Relaxed structures: Fm-3m Pb(110) on Pnma Ca2SiO4(100)

2 cells of Pb(110) on 1 of Ca2SiO4(100), with [001] along [001]; the film is strained by +2.2% and −3.9% in the plane and +0.7% along its normal. The learned potential PET-MAD placed the film on the substrate, for up to three pairs of terminations. DFT then relaxed up to 6 Å on each side of the interface, with the rest of the substrate held and the rest of the film rigid, and the same atoms of each slab alone.

The interface (Ca16O32Pb14Si8), relaxed in r2SCAN+rVV10:
70
Lattice="5.0723 0 0 0 6.7451 0 0 0 48" pbc="T T F"
Ca 2.29 5.062 7.338
O 1.528 0.314 7.695
O 1.532 3.062 7.697
Si 2.108 1.687 8.394
O 3.705 1.685 8.595
O 3.593 5.06 9.03
Ca 5.015 0.055 9.466
Ca 5.016 3.319 9.464
O 1.408 1.686 9.909
O 1.275 5.059 10.424
Si 2.891 5.059 10.552
O 3.541 3.753 11.286
O 3.541 6.364 11.288
Ca 2.571 1.687 11.857
Ca 0.053 5.059 12.555
O 1.028 0.372 13.184
O 1.028 3 13.184
Si 0.366 1.686 13.924
O 3.812 1.686 13.966
O 4.046 5.059 14.567
Ca 2.536 0 15.005
Ca 2.536 3.373 15.005
O 1.026 1.686 15.442
O 1.26 5.059 16.044
Si 4.707 5.059 16.086
O 4.044 3.745 16.825
O 4.044 6.373 16.825
Ca 5.019 1.686 17.455
Ca 2.483 5.059 18.141
O 1.508 0.372 18.771
O 1.508 3 18.771
Si 2.17 1.686 19.51
O 3.796 1.686 19.552
O 3.563 5.059 20.154
Ca 0 0 20.591
Ca 0 3.373 20.591
O 1.51 1.686 21.029
O 1.276 5.059 21.631
Si 2.902 5.059 21.673
O 3.564 3.745 22.412
O 3.564 6.373 22.412
Ca 2.59 1.686 23.042
Ca 0.052 5.056 23.73
O 1.016 0.38 24.333
O 1.021 2.998 24.349
Si 0.356 1.687 25.076
O 3.806 1.687 25.146
O 3.993 5.063 25.703
Ca 2.515 6.725 26.141
Ca 2.513 3.387 26.186
O 1.02 1.673 26.601
O 1.246 5.076 27.052
Si 4.714 5.041 27.193
O 4.114 3.703 27.921
O 4.083 6.37 27.959
Ca 4.915 1.687 28.47
Pb 2.705 5.386 29.827
Pb 2.33 1.955 30.634
Pb 4.895 3.713 31.831
Pb 4.901 0.213 31.904
Pb 2.377 1.985 33.755
Pb 2.328 5.332 33.764
Pb 4.905 0.288 35.461
Pb 4.905 3.661 35.461
Pb 2.37 1.98 37.189
Pb 2.37 5.352 37.189
Pb 4.905 0.294 39.024
Pb 4.905 3.666 39.024
Pb 2.371 1.981 40.547
Pb 2.371 5.354 40.547

The strained slab of Fm-3m Pb(110) alone (Pb14), relaxed in r2SCAN+rVV10:
14
Lattice="5.0723 0 0 0 6.7451 0 0 0 24" pbc="T T F"
Pb 2.364 2.017 6.94
Pb 2.364 5.389 6.94
Pb 4.899 0.332 8.398
Pb 4.899 3.704 8.398
Pb 2.363 2.015 10.237
Pb 2.363 5.388 10.237
Pb 4.899 0.329 12.002
Pb 4.899 3.701 12.002
Pb 2.363 2.02 13.73
Pb 2.363 5.393 13.73
Pb 4.898 0.334 15.564
Pb 4.898 3.707 15.564
Pb 2.365 2.022 17.088
Pb 2.365 5.394 17.088
